Relaxed structures: Pnnm FeP2(001) on Cmcm Ta3N5(001)

2 cells of FeP2(001) on 3 of Ta3N5(001), with [1-10] along [310]; the film is strained by +4.1% and +3.4% in the plane and −2.6% along its normal. The learned potential PET-MAD placed the film on the substrate, for up to three pairs of terminations. DFT then relaxed up to 6 Å on each side of the interface, with the rest of the substrate held and the rest of the film rigid, and the same atoms of each slab alone.

The interface (34 Fe, 75 N, 68 P and 45 Ta atoms), relaxed in r2SCAN+rVV10:
222
Lattice="5.811 5.1202 0 -5.811 5.1202 0 0 0 60.48" pbc="T T F"
N -1.94 2.02 6.927
N 1.934 2.02 6.927
N -0.003 7.14 6.927
Ta -0.003 1.461 7.193
Ta -1.94 6.581 7.193
Ta 1.934 6.581 7.193
N -1.939 4.817 7.649
N 1.935 4.817 7.649
N -0.002 9.937 7.649
Ta -1.938 3.241 8.752
Ta 1.936 3.241 8.752
Ta -0.001 8.361 8.752
N -0.001 2.507 8.862
N -1.938 7.627 8.862
N 1.936 7.627 8.862
N -1.935 4.658 10.26
N 1.939 4.658 10.26
N 0.002 9.778 10.26
N -1.938 1.987 10.664
N 1.937 1.987 10.664
N -0.001 7.107 10.664
Ta 0.002 1.381 10.862
Ta -1.935 6.501 10.862
Ta 1.939 6.501 10.862
Ta -1.937 3.752 12.074
Ta 1.937 3.752 12.074
Ta 0 8.872 12.074
N 0 3.158 12.214
N -1.937 8.278 12.214
N 1.937 8.278 12.214
N 0 0.482 12.682
N -1.937 5.602 12.682
N 1.937 5.602 12.682
Ta 0 2.016 14.025
N -1.937 2.694 14.025
N 1.937 2.694 14.025
Ta -1.937 7.136 14.025
Ta 1.937 7.136 14.025
N 0 7.814 14.025
N 0 0.482 15.369
N -1.937 5.602 15.369
N 1.937 5.602 15.369
N 0 3.158 15.837
N -1.937 8.278 15.837
N 1.937 8.278 15.837
Ta -1.937 3.752 15.977
Ta 1.937 3.752 15.977
Ta 0 8.872 15.977
Ta 0 1.369 17.21
Ta -1.937 6.489 17.21
Ta 1.937 6.489 17.21
N -1.937 1.963 17.35
N 1.937 1.963 17.35
N 0 7.083 17.35
N -1.937 4.639 17.818
N 1.937 4.639 17.818
N 0 9.759 17.818
N 0 2.426 19.161
Ta -1.937 3.104 19.161
Ta 1.937 3.104 19.161
N -1.937 7.547 19.161
N 1.937 7.547 19.161
Ta 0 8.224 19.161
N -1.937 4.639 20.505
N 1.937 4.639 20.505
N 0 9.759 20.505
N -1.937 1.963 20.973
N 1.937 1.963 20.973
N 0 7.083 20.973
Ta 0 1.369 21.113
Ta -1.937 6.489 21.113
Ta 1.937 6.489 21.113
Ta -1.937 3.752 22.346
Ta 1.937 3.752 22.346
Ta 0 8.872 22.346
N 0 3.158 22.486
N -1.937 8.278 22.486
N 1.937 8.278 22.486
N 0 0.482 22.954
N -1.937 5.602 22.954
N 1.937 5.602 22.954
Ta 0 2.016 24.297
N -1.937 2.694 24.297
N 1.937 2.694 24.297
Ta -1.937 7.136 24.297
Ta 1.937 7.136 24.297
N 0 7.814 24.297
N 0 0.482 25.641
N -1.937 5.602 25.641
N 1.937 5.602 25.641
N 0 3.158 26.109
N -1.937 8.278 26.109
N 1.937 8.278 26.109
Ta -1.937 3.752 26.249
Ta 1.937 3.752 26.249
Ta 0 8.872 26.249
Ta 0.001 1.4 27.463
Ta -1.943 6.483 27.452
Ta 1.938 6.499 27.465
N -1.945 1.967 27.633
N 1.946 1.96 27.627
N 0.007 7.115 27.618
N -1.941 4.644 28.093
N 1.881 4.654 28.075
N -0.022 9.789 28.128
N 0.011 2.557 29.415
N -1.901 7.481 29.401
Ta 0.068 8.248 29.43
Ta -2.029 3.131 29.497
Ta 2.03 3.211 29.467
N 1.909 7.433 29.482
N 2.533 4.609 30.739
N -2.216 4.554 30.851
N 0.347 9.745 30.865
Ta 0.018 1.439 31.078
Ta -2.028 6.412 31.104
N -1.965 1.921 31.239
N -0.029 7.064 31.208
N 1.981 2.075 31.285
Ta 1.967 6.297 31.416
P -4.892 4.409 32.492
Fe 2.926 3.533 32.617
Fe -2.595 3.59 32.564
P -0.538 7.823 32.715
P -0.518 2.915 32.955
P 0.957 4.453 32.985
P 3.861 5.231 33.887
P -1.971 5.323 33.934
Fe 0.228 0.956 33.952
P -3.469 7.009 34.039
P 2.386 7.043 33.956
Fe 0.23 6.252 34.06
P -0.538 2.71 35.342
Fe -2.69 3.613 35.322
Fe 3.127 3.602 35.322
P -4.841 4.476 35.341
P 0.986 4.481 35.374
P -0.529 7.869 35.397
Fe 0.211 1.039 36.662
P -1.938 5.274 36.674
P 3.873 5.282 36.66
Fe 0.223 6.155 36.68
P -3.439 7.032 36.673
P 2.376 7.048 36.682
P -0.531 2.728 38.012
Fe -2.69 3.601 38.013
Fe 3.122 3.601 38.013
P -4.846 4.473 38.012
P 0.965 4.473 38.012
P -0.531 7.849 38.012
Fe 0.217 1.038 39.332
P -1.943 5.291 39.331
P 3.868 5.291 39.331
Fe 0.217 6.159 39.332
P -3.433 7.027 39.333
P 2.378 7.027 39.333
P -0.531 2.728 40.651
Fe -2.69 3.601 40.652
Fe 3.122 3.601 40.652
P -4.846 4.473 40.651
P 0.965 4.473 40.651
P -0.531 7.849 40.651
Fe 0.217 1.038 41.971
P -1.943 5.291 41.97
P 3.868 5.291 41.97
Fe 0.217 6.159 41.971
P -3.433 7.027 41.971
P 2.378 7.027 41.971
P -0.531 2.728 43.289
Fe -2.69 3.601 43.291
Fe 3.122 3.601 43.291
P -4.846 4.473 43.289
P 0.965 4.473 43.289
P -0.531 7.849 43.289
Fe 0.217 1.038 44.61
P -1.943 5.291 44.609
P 3.868 5.291 44.609
Fe 0.217 6.159 44.61
P -3.433 7.027 44.61
P 2.378 7.027 44.61
P -0.531 2.728 45.928
Fe -2.69 3.601 45.93
Fe 3.122 3.601 45.93
P -4.846 4.473 45.928
P 0.965 4.473 45.928
P -0.531 7.849 45.928
Fe 0.217 1.038 47.249
P -1.943 5.291 47.248
P 3.868 5.291 47.248
Fe 0.217 6.159 47.249
P -3.433 7.027 47.249
P 2.378 7.027 47.249
P -0.531 2.728 48.567
Fe -2.69 3.601 48.569
Fe 3.122 3.601 48.569
P -4.846 4.473 48.567
P 0.965 4.473 48.567
P -0.531 7.849 48.567
Fe 0.217 1.039 49.881
P -1.944 5.291 49.881
P 3.867 5.291 49.881
Fe 0.217 6.16 49.881
P -3.432 7.029 49.883
P 2.379 7.029 49.883
Fe -2.686 3.598 51.145
Fe 3.125 3.598 51.145
P -0.543 2.741 51.181
P -4.835 4.459 51.177
P 0.976 4.459 51.177
P -0.542 7.861 51.181
Fe 0.221 1.039 52.526
Fe 0.221 6.16 52.526
P -1.922 5.302 52.567
P 3.889 5.302 52.567
P -3.447 7.016 52.566
P 2.364 7.016 52.566
P -0.599 2.793 53.663
Fe -2.688 3.6 53.664
Fe 3.123 3.6 53.664
P -4.774 4.412 53.66
P 1.037 4.412 53.66
P -0.599 7.913 53.663

The strained slab of Pnnm FeP2(001) alone (34 Fe and 68 P atoms), relaxed in r2SCAN+rVV10:
102
Lattice="5.811 5.1202 0 -5.811 5.1202 0 0 0 34.56" pbc="T T F"
P -0.625 2.898 6.751
Fe -2.724 3.691 6.757
Fe 3.086 3.69 6.757
P -4.824 4.482 6.751
P 0.987 4.483 6.751
P -0.625 8.019 6.752
Fe 0.181 1.13 7.954
P -1.969 5.361 7.969
P 3.841 5.36 7.969
Fe 0.181 6.251 7.954
P -3.48 7.141 7.969
P 2.332 7.142 7.969
P -0.576 2.816 9.325
P -4.872 4.565 9.325
P 0.938 4.565 9.325
P -0.577 7.936 9.325
Fe -2.724 3.691 9.354
Fe 3.086 3.69 9.354
Fe 0.181 1.131 10.646
Fe 0.181 6.251 10.646
P -1.972 5.374 10.661
P 3.839 5.374 10.661
P -3.477 7.127 10.661
P 2.334 7.127 10.661
P -0.566 2.818 12.002
Fe -2.725 3.691 12.003
Fe 3.086 3.691 12.003
P -4.882 4.563 12.002
P 0.929 4.563 12.002
P -0.566 7.939 12.002
Fe 0.182 1.128 13.322
P -1.979 5.381 13.321
P 3.832 5.381 13.321
Fe 0.182 6.249 13.322
P -3.468 7.117 13.323
P 2.343 7.117 13.323
P -0.566 2.818 14.641
Fe -2.725 3.691 14.642
Fe 3.086 3.691 14.642
P -4.882 4.563 14.641
P 0.929 4.563 14.641
P -0.566 7.939 14.641
Fe 0.182 1.128 15.961
P -1.979 5.381 15.96
P 3.832 5.381 15.96
Fe 0.182 6.249 15.961
P -3.468 7.117 15.962
P 2.343 7.117 15.962
P -0.566 2.818 17.28
Fe -2.725 3.691 17.281
Fe 3.086 3.691 17.281
P -4.882 4.563 17.28
P 0.929 4.563 17.28
P -0.566 7.939 17.28
Fe 0.182 1.128 18.6
P -1.979 5.381 18.599
P 3.832 5.381 18.599
Fe 0.182 6.249 18.6
P -3.468 7.117 18.601
P 2.343 7.117 18.601
P -0.566 2.818 19.919
Fe -2.725 3.691 19.92
Fe 3.086 3.691 19.92
P -4.882 4.563 19.919
P 0.929 4.563 19.919
P -0.566 7.939 19.919
Fe 0.182 1.128 21.239
P -1.979 5.381 21.238
P 3.832 5.381 21.238
Fe 0.182 6.249 21.239
P -3.468 7.117 21.239
P 2.343 7.117 21.239
P -0.566 2.818 22.558
Fe -2.725 3.691 22.559
Fe 3.086 3.691 22.559
P -4.882 4.563 22.558
P 0.929 4.563 22.558
P -0.566 7.939 22.558
Fe 0.181 1.129 23.871
P -1.979 5.381 23.871
P 3.832 5.381 23.871
Fe 0.181 6.25 23.871
P -3.467 7.119 23.873
P 2.344 7.119 23.873
Fe -2.722 3.688 25.136
Fe 3.089 3.688 25.136
P -0.578 2.831 25.171
P -4.871 4.549 25.167
P 0.94 4.549 25.167
P -0.578 7.951 25.171
Fe 0.186 1.129 26.516
Fe 0.186 6.25 26.516
P -1.957 5.392 26.557
P 3.854 5.392 26.557
P -3.482 7.106 26.556
P 2.329 7.106 26.556
P -0.634 2.883 27.654
Fe -2.723 3.69 27.655
Fe 3.088 3.69 27.655
P -4.809 4.502 27.65
P 1.002 4.502 27.65
P -0.634 8.003 27.654
